Relaxed structures from a DFT study of Li on C's site in C (Fd-3m)

They can include metastable forms and reference structures, such as a clean host or a free molecule. Learned potentials proposed many of the starting structures, and made any amorphous part.

A periodic cell (C255Li, net moment 1 μB), relaxed in r2SCAN:
256
Lattice="-7.1201 7.1201 7.1201 7.1201 -7.1201 7.1201 7.1201 7.1201 -7.1201" pbc="T T T"
C 7.118 7.118 -7.119
C 6.229 6.229 -6.23
C 5.339 7.119 -5.34
C 8.01 6.228 -4.451
C 6.228 8.009 -4.45
C 3.561 3.561 -3.558
C 5.339 5.338 -3.561
C 7.117 7.117 -3.557
C 2.672 2.671 -2.667
C 8.035 4.44 -2.695
C 4.453 4.453 -2.67
C 6.223 6.224 -2.67
C 4.445 8.029 -2.687
C 3.562 1.779 -1.778
C 5.348 3.533 -1.8
C 1.781 3.562 -1.777
C 8.912 3.551 -1.785
C 3.546 5.349 -1.785
C 7.135 5.327 -1.795
C 5.327 7.129 -1.783
C 3.554 8.908 -1.782
C 6.402 4.256 -1.062
C 4.309 6.359 -1
C 2.67 0.889 -0.888
C 8.039 2.638 -0.895
C 0.889 2.67 -0.887
C 4.452 2.666 -0.887
C 2.668 4.452 -0.887
C 8.01 6.224 -0.883
C 2.645 8.033 -0.89
C 6.225 8.012 -0.885
Li 5.478 5.353 -0.139
C 3.56 -0.001 0.001
C 1.774 1.774 0.002
C 5.34 1.777 0
C 8.913 1.765 -0.001
C 7.14 3.533 -0.007
C 0 3.56 0.001
C 3.558 3.56 0.01
C 1.779 5.34 0.001
C 8.901 5.338 0.001
C 3.541 7.136 -0.007
C 1.768 8.911 -0.001
C 2.67 -0.891 0.89
C 0.886 0.886 0.891
C 4.449 0.888 0.891
C 8.011 0.886 0.889
C 11.57 0.889 0.89
C -0.891 2.669 0.891
C 2.658 2.657 0.89
C 6.227 2.666 0.888
C 9.792 2.668 0.889
C 0.888 4.449 0.891
C 8.01 4.453 0.887
C 2.668 6.229 0.889
C 0.888 8.01 0.888
C 4.45 8.013 0.89
C 2.669 9.792 0.888
C 0.889 11.57 0.889
C 4.369 4.378 0.971
C 6.339 6.359 1.031
C 10.68 -1.781 1.78
C 1.778 -0.002 1.781
C 5.339 -0.001 1.78
C 8.898 -0.001 1.778
C -0.002 1.778 1.781
C 3.558 1.776 1.782
C 7.118 1.779 1.778
C 10.68 1.781 1.779
C 1.776 3.558 1.782
C 5.33 3.56 1.782
C 8.898 3.561 1.779
C -0.001 5.338 1.78
C 3.557 5.331 1.783
C 7.125 5.349 1.794
C 1.78 7.117 1.778
C 5.347 7.136 1.799
C 0 8.896 1.776
C 3.561 8.9 1.779
C -1.78 10.679 1.779
C 1.782 10.679 1.777
C 0 12.459 1.779
C 6.23 -2.669 2.671
C 9.79 -2.669 2.67
C 4.45 -0.891 2.67
C 8.004 -0.89 2.665
C 11.568 -0.89 2.669
C 2.668 0.887 2.672
C 6.228 0.889 2.67
C 9.787 0.892 2.666
C 0.887 2.668 2.672
C 4.45 2.657 2.683
C 8.007 2.671 2.668
C -0.891 4.449 2.67
C 2.656 4.451 2.684
C 6.227 4.452 2.672
C -2.67 6.228 2.67
C 0.889 6.227 2.67
C 4.451 6.229 2.673
C -0.89 8.001 2.662
C 2.672 8.007 2.668
C -2.669 9.788 2.668
C 0.894 9.784 2.663
C -0.889 11.567 2.667
C 1.79 -1.782 3.55
C -1.779 8.885 3.547
C 0.005 10.671 3.548
C 7.12 -3.557 3.563
C 5.34 -1.78 3.56
C 8.89 -1.779 3.552
C 3.559 -0.002 3.562
C 7.117 0 3.558
C 10.675 0.003 3.554
C -1.782 1.787 3.553
C 1.778 1.778 3.562
C 5.338 1.774 3.566
C 8.897 1.782 3.558
C -0.002 3.559 3.562
C 3.558 3.558 3.564
C 7.117 3.562 3.559
C -1.78 5.338 3.56
C 1.774 5.337 3.566
C 5.339 5.34 3.561
C -3.558 7.119 3.562
C 0.001 7.114 3.557
C 3.562 7.117 3.56
C 1.783 8.895 3.557
C 9.769 -0.888 4.432
C 8.004 0.893 4.447
C 9.786 2.675 4.448
C -0.89 6.227 4.45
C -2.669 8.006 4.449
C 0.894 8 4.446
C -0.885 9.758 4.421
C 2.677 9.784 4.446
C 6.23 -4.444 4.457
C 4.451 -2.67 4.451
C 8.008 -2.669 4.451
C 2.671 -0.892 4.45
C 6.229 -0.89 4.45
C 0.887 0.887 4.453
C 4.449 0.886 4.454
C -0.892 2.67 4.45
C 2.668 2.668 4.453
C 6.227 2.67 4.451
C -2.67 4.45 4.45
C 0.886 4.449 4.454
C 4.449 4.449 4.452
C 8.01 4.451 4.452
C -4.445 6.23 4.456
C 2.67 6.227 4.451
C 6.23 6.23 4.453
C 4.452 8.01 4.453
C 7.121 -5.338 5.344
C 5.341 -3.558 5.344
C 3.561 -1.781 5.34
C 7.119 -1.78 5.341
C 1.777 -0.003 5.343
C 5.339 -0.002 5.342
C 8.891 0.005 5.337
C -0.003 1.778 5.343
C 3.559 1.778 5.342
C 7.116 1.782 5.34
C -1.781 3.56 5.34
C 1.778 3.559 5.342
C 5.339 3.56 5.34
C 8.897 3.563 5.34
C -3.558 5.34 5.343
C -0.002 5.338 5.342
C 3.56 5.338 5.341
C 7.119 5.34 5.341
C -5.338 7.12 5.343
C -1.78 7.117 5.34
C 1.783 7.114 5.339
C 5.341 7.119 5.342
C 0.007 8.884 5.333
C 3.564 8.896 5.34
C 6.23 -6.231 6.232
C 4.451 -4.451 6.231
C 2.673 -2.673 6.229
C 6.229 -2.669 6.232
C 4.45 -0.891 6.231
C 8.007 -0.89 6.23
C 2.67 0.889 6.232
C 6.228 0.889 6.23
C -2.672 2.672 6.23
C 0.89 2.67 6.232
C 4.449 2.669 6.231
C 8.003 2.676 6.23
C -0.891 4.45 6.231
C 2.67 4.449 6.231
C -4.451 4.451 6.231
C 6.228 4.451 6.231
C -6.23 6.23 6.232
C -2.669 6.229 6.231
C 0.89 6.227 6.23
C 4.451 6.228 6.231
C -0.889 8.004 6.229
C 2.678 8.001 6.23
C 5.34 -5.341 7.121
C 3.561 -3.561 7.12
C 5.34 -1.781 7.12
C 0.003 0.009 7.134
C 3.56 -0.001 7.121
C 7.118 -0.001 7.119
C -1.782 1.781 7.122
C 1.787 1.787 7.122
C 5.339 1.779 7.12
C -3.561 3.561 7.12
C 0 3.56 7.121
C 3.562 3.561 7.121
C 7.116 3.562 7.119
C -5.34 5.34 7.12
C -1.78 5.339 7.12
C 1.78 5.338 7.12
C 5.34 5.339 7.12
C 0 7.117 7.12
C 3.564 7.115 7.12
C 4.45 -2.67 8.01
C 2.671 -0.89 8.012
C 6.229 -0.892 8.009
C 0.907 0.908 8.015
C 4.45 0.889 8.01
C -0.89 2.672 8.012
C 2.674 2.674 8.011
C 6.229 2.669 8.009
C 0.89 4.45 8.01
C 4.451 4.45 8.01
C -2.669 4.45 8.009
C -0.891 6.229 8.009
C 2.67 6.228 8.01
C 5.339 -3.559 8.898
C 3.56 -1.781 8.9
C 1.786 0.003 8.905
C 5.34 -0.005 8.897
C 0.002 1.788 8.906
C 3.561 1.781 8.9
C -1.78 3.561 8.901
C 1.782 3.562 8.901
C -3.558 5.339 8.898
C -0.003 5.34 8.898
C 4.449 -4.446 9.786
C 2.67 -2.669 9.79
C 0.908 -0.888 9.811
C -0.89 0.913 9.815
C 2.674 0.892 9.793
C -2.668 2.672 9.791
C 0.892 2.675 9.794
C -4.444 4.449 9.784
C 3.559 -3.558 10.678
C 1.788 -1.779 10.69
C 0.003 0.004 10.69
C -1.779 1.791 10.692
C 1.782 1.782 10.683
C -3.557 3.559 10.678
C 0.892 0.893 11.576

A periodic cell (C255Li, net moment 3 μB), relaxed in HSE06:
256
Lattice="-7.0907 7.0907 7.0907 7.0907 -7.0907 7.0907 7.0907 7.0907 -7.0907" pbc="T T T"
C 5.318 7.09 -5.319
C 6.203 7.977 -4.433
C 3.547 3.547 -3.545
C 5.318 5.318 -3.547
C 7.089 7.089 -3.545
C 2.661 2.661 -2.657
C 4.435 4.435 -2.661
C 8.004 4.427 -2.686
C 6.201 6.202 -2.661
C 4.43 7.996 -2.677
C 3.547 1.773 -1.771
C 1.773 3.547 -1.771
C 5.326 3.526 -1.792
C 8.875 3.54 -1.778
C 3.535 5.327 -1.78
C 7.11 5.311 -1.792
C 5.309 7.102 -1.781
C 3.541 8.87 -1.776
C 6.372 4.266 -1.053
C 4.311 6.328 -0.995
C 2.659 0.885 -0.885
C 8.003 2.633 -0.892
C 0.885 2.659 -0.885
C 4.435 2.657 -0.883
C 2.657 4.435 -0.883
C 2.639 7.998 -0.887
Li 5.367 5.248 -0.058
C 3.545 -0.001 0
C 1.764 1.764 0.001
C 5.318 1.771 0
C 8.876 1.761 -0.001
C -0.001 3.545 0.001
C 3.534 3.537 0.009
C 7.11 3.526 -0.008
C 1.771 5.319 0.001
C 3.531 7.105 -0.006
C 1.763 8.873 -0.001
C 2.659 -0.887 0.886
C 9.75 -0.887 0.886
C 0.881 0.881 0.887
C 4.431 0.884 0.887
C 7.978 0.884 0.885
C 11.523 0.886 0.886
C 2.64 2.641 0.889
C -0.887 2.659 0.886
C 6.201 2.657 0.883
C 9.752 2.658 0.885
C 0.884 4.431 0.887
C 7.979 4.435 0.883
C 2.656 6.203 0.885
C 0.885 7.977 0.884
C 4.433 7.98 0.885
C 2.659 9.751 0.884
C 0.886 11.523 0.885
C 4.305 4.318 1.014
C 6.31 6.323 1.004
C 10.636 -1.772 1.772
C 1.771 -0.002 1.772
C 5.318 -0.001 1.773
C 8.862 0 1.771
C -0.002 1.771 1.773
C 3.542 1.766 1.776
C 7.089 1.773 1.771
C 10.636 1.774 1.771
C 1.765 3.542 1.777
C 5.309 3.537 1.785
C 8.863 3.547 1.771
C -0.001 5.317 1.773
C 3.53 5.312 1.788
C 7.098 5.327 1.783
C 1.772 7.089 1.771
C 5.325 7.104 1.786
C 0 8.861 1.769
C 3.547 8.864 1.771
C -1.772 10.636 1.771
C 1.775 10.636 1.769
C 0 12.408 1.771
C 6.204 -2.658 2.659
C 9.75 -2.657 2.658
C 0.887 -0.888 2.657
C 4.432 -0.887 2.659
C 7.972 -0.886 2.654
C 11.522 -0.886 2.657
C 2.657 0.882 2.661
C 6.203 0.885 2.659
C 9.747 0.889 2.655
C 4.429 2.641 2.678
C 0.882 2.657 2.662
C 7.975 2.661 2.657
C -0.887 4.432 2.659
C 2.638 4.431 2.68
C 6.202 4.435 2.661
C -2.659 6.204 2.659
C 0.885 6.202 2.659
C 4.433 6.203 2.662
C -0.886 7.97 2.652
C 2.661 7.975 2.657
C -2.658 9.749 2.657
C 0.89 9.746 2.652
C -0.885 11.521 2.656
C 7.091 -3.543 3.547
C 1.785 -1.773 3.533
C 5.318 -1.772 3.545
C 8.855 -1.771 3.537
C 3.546 -0.002 3.547
C 7.089 0 3.544
C 10.633 0.003 3.539
C -1.774 1.781 3.537
C 1.77 1.771 3.547
C 8.861 1.775 3.543
C -0.003 3.545 3.548
C 7.089 3.547 3.545
C -1.773 5.318 3.545
C 5.317 5.319 3.547
C -3.544 7.09 3.547
C 0 7.087 3.543
C 3.547 7.089 3.546
C -1.772 8.851 3.533
C 1.776 8.86 3.542
C 0.006 10.63 3.534
C 5.317 1.764 3.554
C 3.541 3.542 3.553
C 1.762 5.317 3.556
C 6.205 -4.426 4.437
C 4.433 -2.659 4.432
C 7.976 -2.657 4.432
C 2.661 -0.888 4.431
C 6.204 -0.886 4.432
C 9.732 -0.884 4.414
C 0.884 0.885 4.434
C 4.431 0.881 4.437
C 7.973 0.889 4.429
C -0.888 2.66 4.432
C 2.656 2.656 4.436
C 6.203 2.659 4.433
C 9.747 2.664 4.429
C -2.659 4.432 4.432
C 0.88 4.431 4.438
C 4.431 4.431 4.434
C 7.977 4.433 4.433
C -4.427 6.205 4.436
C -0.887 6.203 4.432
C 2.659 6.202 4.433
C 6.205 6.205 4.434
C -2.658 7.975 4.431
C 0.89 7.97 4.428
C 4.434 7.977 4.433
C -0.881 9.724 4.405
C 2.666 9.746 4.428
C 7.091 -5.316 5.32
C 5.319 -3.543 5.321
C 3.547 -1.773 5.318
C 7.09 -1.772 5.318
C 1.772 -0.002 5.319
C 5.318 -0.002 5.32
C 8.856 0.004 5.315
C -0.002 1.772 5.32
C 3.545 1.771 5.32
C 7.088 1.775 5.318
C -1.774 3.546 5.318
C 1.77 3.545 5.321
C 5.317 3.545 5.319
C 8.861 3.548 5.318
C -3.543 5.319 5.32
C -0.003 5.317 5.321
C 3.545 5.317 5.319
C 7.09 5.319 5.319
C -5.316 7.091 5.32
C -1.772 7.089 5.318
C 1.775 7.087 5.318
C 5.319 7.091 5.319
C 0.006 8.852 5.312
C 3.549 8.861 5.318
C 6.204 -6.204 6.205
C 4.433 -4.432 6.205
C 2.662 -2.66 6.203
C 6.204 -2.658 6.205
C 0.888 -0.889 6.208
C 4.432 -0.887 6.205
C 7.975 -0.885 6.204
C -0.889 0.888 6.207
C 2.66 0.887 6.206
C 6.203 0.886 6.204
C -2.66 2.661 6.204
C 0.886 2.66 6.206
C 4.432 2.659 6.205
C 7.971 2.665 6.204
C -4.432 4.433 6.204
C -0.888 4.432 6.206
C 2.659 4.432 6.205
C 6.203 4.433 6.205
C -6.204 6.204 6.205
C -2.658 6.204 6.205
C 0.886 6.203 6.205
C 4.433 6.203 6.205
C -0.885 7.974 6.203
C 2.666 7.97 6.204
C 5.318 -5.318 7.091
C 3.547 -3.546 7.09
C 1.774 -1.773 7.09
C 5.318 -1.773 7.091
C 0.007 0.011 7.1
C 3.546 0 7.091
C 7.09 0 7.09
C -1.773 1.774 7.091
C 1.78 1.781 7.092
C 5.318 1.772 7.09
C -3.545 3.546 7.09
C 0 3.546 7.092
C 3.547 3.547 7.091
C 7.088 3.548 7.09
C -5.318 5.318 7.09
C -1.773 5.318 7.091
C 1.773 5.318 7.091
C 5.318 5.318 7.091
C 0 7.089 7.09
C 3.549 7.087 7.091
C 7.089 7.089 7.091
C 4.432 -2.658 7.976
C 2.661 -0.886 7.978
C 6.204 -0.888 7.976
C 0.903 0.904 7.979
C 4.432 0.886 7.977
C -0.886 2.661 7.978
C 2.664 2.664 7.977
C 6.204 2.659 7.976
C -2.658 4.432 7.976
C 0.886 4.432 7.977
C 4.433 4.433 7.977
C -0.887 6.204 7.976
C 6.203 6.203 7.977
C 5.317 -3.543 8.861
C 3.546 -1.772 8.863
C 1.778 0.003 8.866
C 5.318 -0.003 8.86
C 0.003 1.779 8.867
C 3.547 1.774 8.863
C -1.772 3.546 8.863
C 1.774 3.547 8.864
C -3.542 5.318 8.86
C -0.002 5.318 8.861
C 4.431 -4.427 9.745
C 2.66 -2.657 9.75
C -4.425 4.431 9.743
C 0.903 -0.884 9.767
C -0.886 0.906 9.77
C 2.663 0.889 9.752
C -2.657 2.661 9.75
C 0.889 2.663 9.752
C 3.545 -3.543 10.634
C 1.78 -1.771 10.644
C 0.003 0.004 10.643
C -1.771 1.782 10.646
C 1.774 1.775 10.638
C -3.542 3.545 10.633
C 0.889 0.889 11.527

A periodic cell (C255Li, net moment 1 μB), relaxed in HSE06:
256
Lattice="-7.0907 7.0907 7.0907 7.0907 -7.0907 7.0907 7.0907 7.0907 -7.0907" pbc="T T T"
C 7.089 7.09 -7.089
C 6.203 6.204 -6.204
C 7.09 5.318 -5.318
C 5.317 7.09 -5.317
C 7.976 6.203 -4.432
C 6.202 7.977 -4.431
C 3.546 3.546 -3.543
C 5.316 5.316 -3.546
C 7.088 7.088 -3.542
C 2.66 2.661 -2.656
C 4.434 4.435 -2.659
C 8.002 4.422 -2.684
C 6.197 6.199 -2.658
C 4.426 7.996 -2.675
C 3.546 1.772 -1.771
C 1.772 3.547 -1.77
C 5.323 3.516 -1.795
C 8.875 3.537 -1.777
C 3.528 5.326 -1.779
C 7.106 5.306 -1.788
C 5.305 7.102 -1.776
C 3.539 8.872 -1.774
C 6.379 4.231 -1.06
C 4.285 6.336 -0.995
C 2.658 0.886 -0.884
C 8.006 2.627 -0.891
C 0.885 2.659 -0.884
C 4.433 2.655 -0.884
C 2.656 4.434 -0.883
C 7.976 6.199 -0.879
C 2.633 8.002 -0.886
C 6.199 7.98 -0.881
Li 5.475 5.347 -0.161
C 3.545 0 0.001
C 1.767 1.768 0.002
C 5.318 1.77 0
C 8.877 1.757 0
C -0.001 3.546 0.002
C 3.544 3.547 0.008
C 7.113 3.515 -0.005
C 1.771 5.319 0.001
C 8.864 5.316 0.001
C 3.522 7.111 -0.004
C 1.759 8.876 -0.001
C 2.658 -0.886 0.887
C 6.203 -0.887 0.886
C 9.749 -0.888 0.886
C 0.883 0.883 0.887
C 4.43 0.885 0.887
C 7.978 0.883 0.886
C 11.522 0.886 0.887
C 2.648 2.649 0.886
C -0.887 2.659 0.887
C 6.201 2.655 0.885
C 9.751 2.658 0.886
C 0.885 4.431 0.887
C 7.977 4.434 0.884
C 2.656 6.204 0.886
C 0.883 7.978 0.885
C 4.431 7.982 0.887
C 2.657 9.752 0.885
C 0.885 11.523 0.886
C 4.36 4.37 0.958
C 6.312 6.334 1.031
C 7.087 -1.772 1.771
C 10.635 -1.773 1.773
C 1.771 -0.001 1.773
C 5.317 0 1.773
C 8.861 -0.001 1.771
C -0.002 1.771 1.774
C 3.543 1.771 1.774
C 7.089 1.772 1.772
C 10.636 1.774 1.772
C 1.77 3.545 1.775
C 5.31 3.547 1.774
C 8.861 3.546 1.772
C -0.001 5.317 1.772
C 3.542 5.312 1.776
C 7.097 5.326 1.789
C 1.771 7.089 1.772
C 5.322 7.11 1.795
C -0.001 8.86 1.769
C 3.545 8.865 1.773
C 1.774 10.636 1.77
C 6.203 -2.658 2.66
C 9.749 -2.658 2.659
C 4.431 -0.886 2.659
C 7.971 -0.886 2.655
C 11.52 -0.886 2.658
C 2.657 0.885 2.661
C 6.202 0.886 2.659
C 9.746 0.889 2.656
C 4.432 2.649 2.669
C 0.884 2.658 2.661
C 7.974 2.661 2.658
C -0.887 4.431 2.659
C 2.647 4.434 2.671
C 6.201 4.434 2.661
C -2.659 6.203 2.659
C 0.885 6.202 2.659
C 4.432 6.204 2.662
C -0.887 7.968 2.651
C 2.66 7.975 2.658
C -2.659 9.748 2.658
C 0.889 9.745 2.652
C -0.886 11.52 2.656
C 7.09 -3.542 3.549
C 1.783 -1.774 3.535
C 5.317 -1.772 3.546
C 8.853 -1.771 3.538
C 3.544 -0.001 3.547
C 7.087 0.001 3.544
C 10.631 0.003 3.54
C -1.775 1.781 3.539
C 1.77 1.771 3.547
C 8.86 1.775 3.544
C -0.002 3.545 3.547
C 3.543 3.545 3.548
C 7.088 3.547 3.546
C -1.773 5.317 3.545
C 5.317 5.319 3.547
C -3.544 7.09 3.547
C 0 7.085 3.542
C 3.546 7.089 3.546
C -1.773 8.848 3.532
C 1.775 8.86 3.543
C 0.004 10.628 3.534
C 5.315 1.768 3.551
C 1.766 5.316 3.551
C 6.204 -4.425 4.439
C 4.432 -2.658 4.433
C 7.975 -2.657 4.432
C 2.659 -0.888 4.432
C 6.202 -0.886 4.432
C 9.728 -0.884 4.414
C 0.883 0.884 4.435
C 4.43 0.883 4.435
C 7.97 0.89 4.43
C -0.888 2.66 4.432
C 2.657 2.658 4.434
C 6.201 2.659 4.433
C 9.745 2.664 4.43
C -2.66 4.432 4.432
C 0.882 4.431 4.435
C 4.43 4.431 4.433
C 7.976 4.433 4.434
C -4.428 6.205 4.438
C -0.887 6.202 4.432
C 2.659 6.202 4.433
C 6.204 6.205 4.435
C -2.659 7.974 4.431
C 0.89 7.968 4.428
C 4.433 7.978 4.435
C -0.882 9.718 4.402
C 2.666 9.745 4.428
C 7.091 -5.315 5.322
C 5.318 -3.542 5.322
C 3.546 -1.773 5.318
C 7.089 -1.772 5.319
C 1.769 -0.002 5.321
C 5.316 -0.001 5.32
C 8.853 0.005 5.316
C -0.003 1.772 5.321
C 3.544 1.771 5.319
C 7.086 1.775 5.318
C -1.774 3.546 5.319
C 1.771 3.545 5.32
C 5.316 3.546 5.318
C 8.86 3.549 5.319
C -3.544 5.318 5.321
C -0.002 5.317 5.32
C 3.545 5.317 5.319
C 7.09 5.319 5.32
C -5.317 7.091 5.322
C -1.773 7.088 5.318
C 1.775 7.085 5.318
C 5.318 7.091 5.32
C 0.006 8.848 5.312
C 3.549 8.86 5.319
C 6.204 -6.204 6.206
C 4.432 -4.432 6.206
C 2.661 -2.661 6.204
C 6.203 -2.658 6.206
C 4.431 -0.887 6.205
C 7.973 -0.885 6.204
C 2.658 0.886 6.206
C 6.202 0.887 6.204
C -2.661 2.662 6.204
C 0.886 2.66 6.206
C 4.43 2.659 6.205
C 7.969 2.666 6.205
C -4.433 4.433 6.205
C -0.888 4.432 6.205
C 2.659 4.431 6.205
C 6.202 4.433 6.205
C -6.205 6.205 6.206
C -2.659 6.204 6.206
C 0.886 6.202 6.205
C 4.433 6.203 6.205
C -0.886 7.972 6.203
C 2.666 7.968 6.204
C 5.318 -5.318 7.092
C 3.546 -3.546 7.091
C 5.317 -1.773 7.091
C 0.003 0.011 7.103
C 3.544 0 7.091
C 7.088 0 7.09
C -1.776 1.775 7.093
C 1.779 1.781 7.093
C 5.316 1.773 7.09
C -3.547 3.547 7.091
C -0.001 3.546 7.092
C 3.546 3.547 7.091
C 7.086 3.549 7.09
C -5.319 5.319 7.091
C -1.773 5.318 7.091
C 1.772 5.317 7.091
C 5.317 5.318 7.091
C 0 7.088 7.09
C 3.549 7.086 7.091
C 4.431 -2.658 7.977
C 2.66 -0.886 7.979
C 6.203 -0.888 7.976
C 0.902 0.905 7.982
C 4.431 0.886 7.977
C -0.887 2.662 7.979
C 2.662 2.664 7.978
C 6.203 2.659 7.976
C -2.659 4.433 7.976
C 0.886 4.432 7.978
C 4.432 4.432 7.977
C 5.317 -3.544 8.862
C 3.545 -1.773 8.864
C 1.778 0.003 8.868
C 5.317 -0.004 8.86
C 0.001 1.781 8.87
C 3.546 1.774 8.864
C -1.773 3.547 8.864
C 1.774 3.548 8.865
C 5.317 3.545 8.862
C -3.543 5.318 8.861
C 4.43 -4.427 9.746
C -4.426 4.431 9.744
C 2.659 -2.658 9.751
C 0.904 -0.884 9.771
C -0.887 0.911 9.775
C 2.662 0.889 9.753
C -2.658 2.662 9.751
C 0.888 2.664 9.754
C 3.544 -3.543 10.635
C 1.78 -1.771 10.646
C 0.002 0.005 10.646
C -1.772 1.785 10.649
C 1.774 1.775 10.639
C -3.543 3.546 10.634
C 0.888 0.889 11.529
